Relaxed structures from a DFT study of the coincidence interface of tetragonal MoSi2(110) with O-terminated α-quartz SiO2(0001)

They can include metastable forms and reference structures, such as a clean host or a free molecule. Learned potentials proposed many of the starting structures, and made any amorphous part.

A slab (Mo47O84Si129, net moment 0.5 μB), relaxed in r2SCAN with the first 48 atoms held:
260
Lattice="13.5521 0 0 6.7438 11.755 0 0 0 33.8621" pbc="T T F"
Si 11.735 5.017 17.269
Si 16.52 6.663 17.514
Si 7.005 3.799 17.628
Si 12.997 10.16 17.591
Si 10.858 0.272 17.728
Si 2.146 1.629 17.749
O 11.549 3.495 17.782
Si 7.978 8.313 17.837
O 16.354 5.294 18.374
O 13.618 8.91 18.409
O 2.365 0.235 18.519
O 11.591 6.006 18.545
O 16.378 7.924 18.491
O 7.434 2.557 18.572
O 6.739 5.064 18.623
O 17.234 10.795 18.735
O 12.468 11.173 18.767
O 11.331 1.356 18.883
O 1.94 2.75 18.939
O 8.478 7.139 18.892
O 7.2 9.367 18.852
Si 11.523 3.014 19.377
Si 16.282 5.297 20.062
Si 13.972 9.064 20.091
Si 16.12 10.508 20.146
Si 11.7 5.409 20.184
Si 7.162 2.565 20.254
Si 7.144 5.148 20.303
Si 9.457 6.569 20.331
Si 7.121 10.484 20.269
Si 11.685 10.558 20.284
Mo 9.457 11.721 20.445
Si 2.705 2.8 20.476
Mo 13.926 4.008 20.513
Mo 7.139 7.89 20.549
Mo 16.287 7.909 20.486
Mo 18.447 11.67 20.531
Mo 7.171 0.005 20.584
Mo 4.936 3.928 20.63
Mo 9.439 3.941 20.551
Si 13.987 6.564 20.593
Mo 11.673 7.933 20.624
Si 9.317 1.348 20.728
Si 4.974 1.372 20.655
Si 4.962 6.47 20.663
Si 9.544 9.224 20.672
Si 18.451 9.164 20.772
Si 13.327 1.708 20.915
Si 5.511 1.713 5.901
Si 0.922 0.797 6.232
Mo 18.904 11.338 6.177
Si 13.906 6.195 6.326
Si 16.5 10.524 6.317
Si 3.102 1.677 6.41
Si 8.332 5.15 6.414
Si 16.203 5.454 6.369
Mo 9.605 10.949 6.362
Mo 7.591 0.568 6.532
Si 10.163 1.157 6.467
Mo 12.21 8.093 6.54
Si 9.488 8.248 6.468
Si 12.168 10.934 6.523
Mo 14.789 3.449 6.589
Si 4.796 6.386 6.635
Mo 7.172 7.323 6.586
Si 7.413 9.775 6.567
Si 14.242 9.767 6.587
Mo 16.008 7.986 6.659
Mo 4.393 3.702 6.786
Si 10.831 5.995 6.78
Si 6.956 3.195 6.95
Si 12.523 4.184 6.858
Mo 18.546 8.926 7.043
Mo 10.216 3.668 7.266
Mo 12.446 1.821 7.419
Si 8.998 11.006 8.597
Si 6.868 0.774 8.717
Si 15.737 3.909 8.659
Si 7.422 6.513 8.757
Si 12.416 7.665 8.786
Si 16.548 8.74 8.781
O 3.757 3.377 9.055
O 9.779 3.568 9.123
O 12.701 1.583 9.276
O 18.192 8.733 9.306
O 5.475 1.345 9.365
O 13.636 6.88 9.524
O 9.914 10.179 9.62
O 7.763 11.495 9.561
O 8.591 5.861 9.699
O 6.172 6.574 9.836
O 15.8 9.681 9.849
O 15.343 4.859 9.923
O 7.661 0.228 10.025
O 11.403 7.99 10.021
Si 4.599 2.452 10.146
Si 9.306 4.532 10.32
Si 13.538 0.722 10.355
Si 5.478 7.882 10.474
Si 14.368 5.961 10.63
Si 10.554 9.192 10.693
Si 15.266 10.867 10.81
O 5.586 3.412 10.973
O 3.523 1.702 11.085
O 6.656 8.796 11.116
O 8.237 3.687 11.2
O 10.572 4.971 11.216
O 14.45 1.69 11.295
O 19.213 11.713 11.31
O 13.233 5.213 11.49
O 15.305 6.919 11.545
O 4.369 7.41 11.53
O 9.342 8.543 11.53
O 11.578 10.116 11.522
O 16.539 11.572 11.474
O 14.268 10.179 11.871
Si 6.837 3.577 11.991
Si 2.28 1.792 12.133
Si 11.798 5.167 12.243
Si 7.878 8.686 12.199
Si 17.922 11.737 12.292
Si 16.64 7.07 12.458
Si 12.805 10.226 12.56
O 6.582 4.94 12.803
O 2.345 3.226 12.858
O 6.89 2.304 12.979
O 11.545 6.573 13.007
O 11.051 1.395 13.063
O 7.643 7.363 13.064
O 7.882 10.008 13.114
O 2.386 0.586 13.209
O 3.337 5.672 13.22
O 11.894 3.917 13.263
O 18.057 10.482 13.309
O 12.636 11.624 13.33
O 16.484 8.312 13.482
O 12.704 8.964 13.534
Si 7.252 6 13.813
Si 2.693 4.372 13.943
Si 6.528 1.159 14.056
Si 11.347 2.626 14.066
Si 12.042 7.623 14.131
Si 8.494 11.136 14.094
Si 17.297 9.455 14.312
O 8.612 5.366 14.418
O 14.851 4.802 14.638
O 7.92 0.729 14.771
O 9.99 3.104 14.826
O 6.111 6.345 14.89
O 13.246 6.948 14.939
O 3.78 3.803 14.985
O 10.754 8.079 15.011
O 9.661 10.511 15.036
O 7.245 11.693 14.955
O 5.396 1.683 15.077
O 12.476 2.104 15.105
O 18.43 8.728 15.22
O 16.225 10.311 15.174
Si 9.352 4.434 15.513
Si 14.195 5.876 15.662
Si 13.247 0.945 15.93
Si 4.544 2.752 15.945
Si 5.542 7.427 15.944
Si 10.347 9.346 15.944
Si 15.336 11.486 15.851
O 10.575 5.292 16.163
O 15.399 6.685 16.348
O 8.227 4.038 16.597
O 13.235 5.087 16.679
O 11.709 9.831 16.659
O 14.133 10.842 16.691
O 12.152 0.068 16.77
O 9.575 0.609 16.814
O 3.43 1.984 16.828
O 4.437 6.684 16.826
O 6.844 7.859 16.806
O 14.329 1.651 16.892
O 5.608 3.541 16.861
O 9.252 8.888 17.052
Mo 1.566 1.971 22.703
Si 8.335 3.29 22.712
Si 12.812 3.396 22.725
Si 6.071 4.57 22.738
Si 10.573 4.594 22.658
Si 15.081 4.617 22.699
Mo 8.317 5.919 22.748
Si 10.582 7.219 22.745
Si 15.116 7.233 22.724
Si 8.285 8.506 22.745
Si 12.828 8.546 22.726
Si 8.317 11.127 22.701
Si 12.832 11.107 22.713
Si 17.315 11.121 22.699
Si 8.302 0.643 22.813
Si 3.799 0.655 22.752
Mo 6.058 1.977 22.824
Mo 10.6 1.963 22.792
Si 3.811 3.315 22.775
Mo 3.799 5.92 22.82
Mo 12.835 5.934 22.768
Si 6.072 7.203 22.786
Si 17.305 8.512 22.833
Mo 6.066 9.814 22.828
Mo 10.556 9.836 22.834
Mo 15.092 9.816 22.825
Si 12.847 0.563 22.878
Mo 2.674 0.043 25.017
Mo 7.203 0.028 25.04
Mo 11.721 0.023 25.033
Si 4.955 1.337 25.03
Si 9.482 1.341 25.015
Si 13.997 1.35 25.044
Si 2.659 2.632 25.028
Si 11.7 2.636 25.033
Mo 4.934 3.945 25.019
Mo 9.457 3.946 24.988
Mo 13.968 3.938 24.972
Si 7.211 5.258 25.019
Si 11.714 5.265 25.017
Si 16.229 5.255 25.05
Si 4.91 6.544 25.04
Si 9.426 6.546 25.004
Si 13.94 6.556 25.01
Mo 7.182 7.861 25.034
Mo 11.695 7.866 25.011
Si 9.449 9.181 25.035
Si 13.966 9.179 25.026
Si 16.194 10.459 25.04
Si 7.189 2.636 25.053
Mo 16.214 7.854 25.051
Si 18.486 9.177 25.064
Si 7.175 10.461 25.076
Si 11.685 10.473 25.062
Mo 1.547 2.002 27.195
Mo 6.072 1.99 27.208
Mo 10.591 1.994 27.192
Si 12.871 3.314 27.248
Si 10.55 4.584 27.248
Mo 3.796 5.895 27.209
Mo 8.325 5.899 27.186
Mo 12.829 5.896 27.183
Mo 6.05 9.823 27.222
Mo 10.561 9.825 27.21
Mo 15.078 9.82 27.211
Si 3.782 0.67 27.263
Si 8.31 0.665 27.269
Si 12.82 0.665 27.278
Si 3.837 3.304 27.271
Si 8.367 3.312 27.258
Si 6.036 4.585 27.267
Si 15.056 4.584 27.26
Si 6.089 7.222 27.283
Si 10.598 7.226 27.253
Si 15.106 7.221 27.28
Si 8.283 8.494 27.28
Si 12.793 8.495 27.263
Si 17.311 8.492 27.295
Si 12.852 11.149 27.296
Si 8.339 11.158 27.29
Si 17.363 11.151 27.296

A slab (Mo45O84Si125), relaxed in r2SCAN with the first 48 atoms held:
254
Lattice="13.5521 0 0 6.7438 11.755 0 0 0 33.7359" pbc="T T F"
Si 11.735 5.017 14.949
Si 16.52 6.663 15.194
Si 7.005 3.799 15.308
Si 12.997 10.16 15.272
Si 10.858 0.272 15.409
Si 2.146 1.629 15.429
O 11.549 3.495 15.463
Si 7.978 8.313 15.517
O 16.354 5.294 16.054
O 13.618 8.91 16.09
O 2.365 0.235 16.2
O 11.591 6.006 16.226
O 16.378 7.924 16.171
O 7.434 2.557 16.252
O 6.739 5.064 16.303
O 17.234 10.795 16.415
O 12.468 11.173 16.447
O 7.2 9.367 16.533
O 11.331 1.356 16.563
O 1.94 2.75 16.619
O 8.478 7.139 16.572
Si 11.523 3.014 17.058
Si 16.282 5.297 17.743
Si 13.972 9.064 17.771
Si 16.12 10.508 17.826
Si 7.162 2.565 17.935
Si 11.7 5.409 17.865
Si 7.121 10.484 17.95
Si 7.144 5.148 17.984
Si 9.457 6.569 18.012
Si 11.685 10.558 17.965
Mo 9.457 11.721 18.126
Si 2.705 2.8 18.157
Mo 9.439 3.941 18.232
Mo 13.926 4.008 18.193
Mo 7.139 7.89 18.229
Mo 16.287 7.909 18.167
Mo 18.447 11.67 18.211
Mo 7.171 0.005 18.264
Si 4.974 1.372 18.335
Mo 4.936 3.928 18.311
Si 4.962 6.47 18.344
Si 13.987 6.564 18.273
Mo 11.673 7.933 18.304
Si 9.317 1.348 18.408
Si 9.544 9.224 18.353
Si 18.451 9.164 18.452
Si 13.327 1.708 18.596
O 3.956 2.999 6.393
O 4.904 1.756 6.523
O 5.384 7.696 6.74
O 13.777 0.677 6.753
O 8.989 5.288 6.754
O 11.019 8.462 6.866
O 15.015 11.354 6.985
O 15.095 5.293 7.089
O 7.61 11.211 7.575
Si 4.405 2.519 7.878
O 8.458 6.211 7.955
O 11.443 7.598 8.146
Si 5.11 8.238 8.174
O 17.638 9.612 8.162
O 15.653 4.345 8.263
Si 9.124 4.765 8.279
Si 10.58 8.971 8.342
O 16.272 9.238 8.262
Si 15.347 10.683 8.348
Si 13.531 0.576 8.35
Si 14.625 5.566 8.617
O 5.476 3.352 8.727
O 8.166 3.603 8.843
O 9.076 8.906 8.844
O 3.419 1.712 8.85
O 12.108 0.254 8.968
O 10.543 4.671 9.006
O 6.39 8.866 8.99
O 13.144 5.21 9.083
O 11.359 10.195 9.051
O 4.37 7.207 9.213
O 14.064 10.12 9.199
O 14.31 1.589 9.332
O 16.205 11.614 9.394
O 15.218 6.778 9.487
Si 6.771 3.55 9.668
Si 7.77 8.757 9.777
Si 11.788 5.08 9.941
Si 10.908 0.052 10.034
Si 2.243 1.773 9.951
Si 12.69 10.219 9.994
Si 16.677 7.021 10.19
O 6.625 4.947 10.463
O 7.83 7.353 10.589
O 6.845 2.314 10.701
O 2.317 3.201 10.685
O 11.476 6.467 10.722
O 7.878 9.982 10.846
O 10.841 1.425 10.889
O 12.645 11.576 10.887
O 2.457 0.567 11.017
O 11.993 3.873 11.007
O 3.405 5.657 11.036
O 12.551 8.935 10.974
O 18.009 10.565 11.034
O 16.551 8.288 11.206
Si 7.283 6.078 11.401
Si 6.49 1.091 11.681
Si 2.716 4.374 11.709
Si 12.027 7.616 11.718
Si 11.322 2.637 11.806
Si 8.503 11.099 11.812
Si 17.297 9.483 12
O 8.589 5.44 12.132
O 14.865 4.83 12.377
O 7.868 0.693 12.453
O 6.133 6.512 12.453
O 13.281 7.022 12.541
O 10.002 3.196 12.572
O 5.354 1.586 12.741
O 10.791 8.062 12.688
O 7.258 11.663 12.689
O 12.442 2.068 12.839
O 3.782 3.781 12.762
O 9.654 10.476 12.777
O 16.189 10.283 12.887
O 18.434 8.825 12.97
Si 9.334 4.516 13.214
Si 14.18 5.943 13.319
Si 15.325 11.484 13.524
Si 13.247 0.92 13.628
Si 4.562 2.679 13.627
Si 5.535 7.478 13.592
Si 10.363 9.305 13.627
O 10.545 5.356 13.907
O 15.355 6.733 14.082
O 8.229 4.092 14.315
O 13.208 5.15 14.336
O 11.714 9.807 14.364
O 14.147 10.867 14.43
O 12.176 0.041 14.506
O 9.58 0.61 14.492
O 5.632 3.468 14.547
O 4.426 6.694 14.469
O 6.827 7.839 14.523
O 14.322 1.652 14.598
O 3.461 1.938 14.558
O 9.28 8.845 14.762
Si 10.573 4.593 20.342
Si 3.797 0.655 20.437
Mo 1.567 1.973 20.388
Si 8.34 3.294 20.395
Si 12.815 3.396 20.411
Si 6.069 4.57 20.42
Si 15.078 4.617 20.381
Mo 8.321 5.919 20.435
Si 10.586 7.221 20.428
Si 15.119 7.235 20.408
Si 8.282 8.504 20.427
Si 12.826 8.545 20.406
Si 8.319 11.13 20.387
Si 12.835 11.11 20.394
Si 17.316 11.124 20.38
Si 8.298 0.642 20.494
Mo 6.056 1.978 20.507
Mo 10.599 1.963 20.477
Si 3.815 3.318 20.458
Mo 3.802 5.922 20.503
Mo 12.839 5.933 20.454
Si 6.078 7.207 20.468
Si 17.302 8.51 20.514
Mo 6.065 9.817 20.51
Mo 10.554 9.837 20.517
Mo 15.092 9.818 20.505
Si 12.839 0.565 20.56
Mo 2.676 0.044 22.719
Mo 7.205 0.03 22.735
Mo 11.724 0.026 22.731
Si 4.95 1.335 22.691
Si 9.478 1.34 22.677
Si 13.991 1.347 22.708
Si 2.668 2.637 22.691
Si 7.201 2.642 22.716
Si 11.71 2.643 22.703
Mo 4.934 3.947 22.718
Mo 9.457 3.947 22.696
Mo 13.971 3.939 22.682
Si 7.204 5.256 22.683
Si 11.706 5.263 22.686
Si 16.22 5.253 22.713
Si 4.918 6.549 22.7
Si 9.432 6.55 22.67
Si 13.948 6.563 22.672
Mo 7.183 7.864 22.733
Mo 11.698 7.867 22.716
Mo 16.216 7.857 22.745
Si 9.444 9.176 22.697
Si 13.962 9.176 22.686
Si 18.481 9.175 22.722
Si 7.184 10.468 22.737
Si 11.698 10.479 22.722
Si 16.202 10.467 22.698
Mo 12.834 5.902 24.944
Si 3.798 0.675 24.983
Si 8.32 0.673 24.982
Si 12.834 0.674 24.988
Mo 1.549 1.995 24.954
Mo 6.071 1.989 24.959
Mo 10.59 1.989 24.953
Si 3.824 3.302 24.981
Si 8.345 3.304 24.977
Si 12.858 3.306 24.98
Si 6.05 4.593 24.982
Si 10.564 4.592 24.971
Si 15.077 4.592 24.983
Mo 3.798 5.903 24.961
Mo 8.319 5.905 24.951
Si 6.071 7.219 24.991
Si 10.586 7.222 24.975
Si 15.099 7.219 24.988
Si 8.297 8.507 24.991
Si 12.811 8.508 24.982
Si 17.328 8.507 24.996
Mo 6.048 9.825 24.971
Mo 10.564 9.826 24.96
Mo 15.082 9.824 24.965
Si 8.321 11.143 24.998
Si 12.836 11.141 24.996
Si 17.35 11.139 25.001
Mo 4.935 3.946 27.147
Mo 9.455 3.948 27.14
Mo 13.965 3.949 27.145
Mo 11.698 7.861 27.145
Mo 2.687 0.034 27.152
Mo 7.206 0.031 27.153
Mo 11.722 0.033 27.154
Si 4.973 1.354 27.218
Si 9.49 1.355 27.214
Si 14.007 1.355 27.218
Si 2.648 2.628 27.216
Si 7.169 2.626 27.215
Si 11.684 2.626 27.216
Si 7.223 5.268 27.214
Si 11.734 5.269 27.204
Si 16.253 5.267 27.22
Si 4.895 6.54 27.221
Si 9.416 6.541 27.21
Si 13.928 6.539 27.211
Mo 7.184 7.861 27.153
Mo 16.213 7.861 27.155
Si 9.469 9.19 27.22
Si 13.982 9.189 27.219
Si 18.503 9.19 27.231
Si 7.145 10.459 27.232
Si 11.661 10.458 27.222
Si 16.177 10.457 27.228

A slab (Mo45O84Si125, net moment 1.7 μB), relaxed in r2SCAN with the first 48 atoms held:
254
Lattice="13.5521 0 0 6.7438 11.755 0 0 0 33.7359" pbc="T T F"
Si 11.735 5.017 14.949
Si 16.52 6.663 15.194
Si 7.005 3.799 15.308
Si 12.997 10.16 15.272
Si 10.858 0.272 15.409
Si 2.146 1.629 15.429
O 11.549 3.495 15.463
Si 7.978 8.313 15.517
O 16.354 5.294 16.054
O 13.618 8.91 16.09
O 2.365 0.235 16.2
O 11.591 6.006 16.226
O 16.378 7.924 16.171
O 7.434 2.557 16.252
O 6.739 5.064 16.303
O 17.234 10.795 16.415
O 12.468 11.173 16.447
O 7.2 9.367 16.533
O 11.331 1.356 16.563
O 1.94 2.75 16.619
O 8.478 7.139 16.572
Si 11.523 3.014 17.058
Si 16.282 5.297 17.743
Si 13.972 9.064 17.771
Si 16.12 10.508 17.826
Si 7.162 2.565 17.935
Si 11.7 5.409 17.865
Si 7.121 10.484 17.95
Si 7.144 5.148 17.984
Si 9.457 6.569 18.012
Si 11.685 10.558 17.965
Mo 9.457 11.721 18.126
Si 2.705 2.8 18.157
Mo 9.439 3.941 18.232
Mo 13.926 4.008 18.193
Mo 7.139 7.89 18.229
Mo 16.287 7.909 18.167
Mo 18.447 11.67 18.211
Mo 7.171 0.005 18.264
Si 4.974 1.372 18.335
Mo 4.936 3.928 18.311
Si 4.962 6.47 18.344
Si 13.987 6.564 18.273
Mo 11.673 7.933 18.304
Si 9.317 1.348 18.408
Si 9.544 9.224 18.353
Si 18.451 9.164 18.452
Si 13.327 1.708 18.596
O 4.026 2.926 6.383
O 4.992 1.671 6.578
O 13.779 0.614 6.744
O 5.434 7.733 6.73
O 8.916 5.304 6.769
O 11.013 8.508 6.844
O 15.124 11.374 6.989
O 15.072 5.356 7.066
O 7.628 11.161 7.595
Si 4.438 2.472 7.879
O 17.596 9.539 7.944
O 8.364 6.197 7.995
O 11.454 7.613 8.112
O 15.635 4.369 8.208
Si 5.094 8.259 8.212
Si 13.547 0.541 8.342
Si 9.087 4.772 8.286
Si 10.58 8.972 8.333
O 16.236 9.173 8.31
Si 15.379 10.634 8.365
Si 14.602 5.571 8.603
O 5.47 3.339 8.752
O 9.078 8.882 8.842
O 3.419 1.7 8.85
O 8.165 3.579 8.853
O 12.12 0.21 8.96
O 10.519 4.703 8.99
O 6.396 8.83 8.989
O 13.123 5.204 9.062
O 14.042 10.124 9.142
O 11.345 10.191 9.067
O 4.344 7.205 9.19
O 14.309 1.574 9.314
O 16.226 11.608 9.365
O 15.196 6.766 9.5
Si 6.769 3.547 9.68
Si 7.783 8.753 9.788
Si 2.239 1.773 9.94
Si 11.77 5.091 9.927
Si 10.924 0.047 10.032
Si 12.69 10.219 9.986
Si 16.657 7.013 10.192
O 6.633 4.963 10.447
O 2.293 3.216 10.65
O 7.83 7.368 10.623
O 6.846 2.33 10.736
O 11.478 6.484 10.703
O 7.87 10.008 10.817
O 10.852 1.419 10.877
O 12.669 11.582 10.865
O 2.45 0.586 11.028
O 11.97 3.879 10.989
O 3.41 5.648 11.022
O 12.585 8.936 10.97
O 17.999 10.54 11.011
O 16.55 8.274 11.211
Si 7.289 6.073 11.411
Si 6.501 1.085 11.69
Si 2.722 4.36 11.695
Si 12.043 7.618 11.71
Si 11.324 2.637 11.8
Si 8.501 11.107 11.809
Si 17.298 9.469 12.003
O 8.598 5.425 12.123
O 7.887 0.676 12.439
O 14.885 4.817 12.39
O 6.136 6.492 12.462
O 13.296 7.005 12.519
O 10.004 3.181 12.573
O 3.806 3.743 12.713
O 10.809 8.067 12.678
O 7.252 11.654 12.688
O 5.367 1.549 12.764
O 12.455 2.07 12.819
O 9.652 10.464 12.757
O 16.2 10.275 12.891
O 18.447 8.814 12.956
Si 9.338 4.505 13.215
Si 14.189 5.935 13.319
Si 15.33 11.476 13.527
Si 13.249 0.923 13.625
Si 4.571 2.664 13.623
Si 5.539 7.468 13.595
Si 10.366 9.303 13.622
O 10.549 5.351 13.898
O 15.356 6.736 14.078
O 8.23 4.089 14.312
O 13.206 5.15 14.329
O 11.713 9.812 14.359
O 14.145 10.861 14.419
O 12.17 0.048 14.495
O 9.58 0.607 14.489
O 5.636 3.469 14.533
O 4.424 6.69 14.462
O 6.828 7.838 14.52
O 14.325 1.653 14.589
O 3.458 1.944 14.552
O 9.277 8.84 14.748
Si 10.573 4.593 20.343
Si 3.797 0.655 20.437
Mo 1.567 1.973 20.388
Si 8.34 3.293 20.395
Si 12.816 3.396 20.411
Si 6.069 4.57 20.42
Si 15.078 4.617 20.381
Mo 8.321 5.919 20.434
Si 10.587 7.221 20.428
Si 15.119 7.234 20.408
Si 8.282 8.504 20.427
Si 12.826 8.545 20.406
Si 8.319 11.129 20.387
Si 12.835 11.11 20.394
Si 17.316 11.124 20.38
Si 8.298 0.642 20.494
Mo 6.056 1.978 20.507
Mo 10.6 1.963 20.477
Si 3.815 3.317 20.458
Mo 3.802 5.921 20.502
Mo 12.839 5.933 20.454
Si 6.078 7.206 20.468
Si 17.302 8.51 20.514
Mo 6.065 9.816 20.51
Mo 10.554 9.837 20.516
Mo 15.092 9.817 20.504
Si 12.839 0.565 20.56
Mo 2.676 0.044 22.719
Mo 7.205 0.029 22.734
Mo 11.724 0.026 22.731
Si 4.95 1.335 22.691
Si 9.478 1.34 22.677
Si 13.991 1.347 22.708
Si 2.668 2.637 22.691
Si 7.201 2.642 22.716
Si 11.71 2.643 22.703
Mo 4.934 3.947 22.718
Mo 9.457 3.946 22.696
Mo 13.971 3.939 22.682
Si 7.204 5.256 22.683
Si 11.706 5.263 22.686
Si 16.22 5.253 22.713
Si 4.918 6.549 22.7
Si 9.432 6.55 22.67
Si 13.948 6.563 22.672
Mo 7.183 7.864 22.732
Mo 11.698 7.866 22.715
Mo 16.216 7.857 22.745
Si 9.444 9.176 22.696
Si 13.962 9.176 22.686
Si 18.481 9.174 22.722
Si 7.184 10.467 22.737
Si 11.698 10.479 22.721
Si 16.202 10.467 22.698
Mo 12.834 5.902 24.944
Si 3.798 0.675 24.983
Si 8.32 0.673 24.982
Si 12.834 0.674 24.988
Mo 1.549 1.994 24.954
Mo 6.071 1.989 24.959
Mo 10.59 1.989 24.953
Si 3.824 3.301 24.981
Si 8.345 3.304 24.977
Si 12.858 3.306 24.98
Si 6.05 4.592 24.982
Si 10.564 4.592 24.971
Si 15.077 4.592 24.983
Mo 3.798 5.903 24.961
Mo 8.319 5.904 24.95
Si 6.071 7.219 24.99
Si 10.586 7.221 24.975
Si 15.099 7.219 24.988
Si 8.297 8.507 24.991
Si 12.811 8.508 24.981
Si 17.328 8.507 24.996
Mo 6.048 9.825 24.971
Mo 10.564 9.826 24.96
Mo 15.082 9.824 24.965
Si 8.321 11.142 24.998
Si 12.836 11.141 24.996
Si 17.35 11.139 25.001
Mo 4.935 3.946 27.146
Mo 9.455 3.948 27.14
Mo 13.965 3.949 27.145
Mo 11.699 7.86 27.145
Mo 2.687 0.034 27.151
Mo 7.206 0.03 27.153
Mo 11.722 0.033 27.154
Si 4.973 1.353 27.218
Si 9.49 1.354 27.214
Si 14.007 1.354 27.218
Si 2.648 2.627 27.216
Si 7.168 2.625 27.215
Si 11.684 2.626 27.215
Si 7.223 5.268 27.214
Si 11.734 5.269 27.204
Si 16.254 5.267 27.22
Si 4.895 6.54 27.221
Si 9.416 6.54 27.21
Si 13.928 6.539 27.211
Mo 7.185 7.861 27.153
Mo 16.213 7.861 27.155
Si 9.469 9.19 27.22
Si 13.982 9.188 27.219
Si 18.503 9.19 27.231
Si 7.145 10.459 27.232
Si 11.661 10.458 27.222
Si 16.177 10.456 27.228
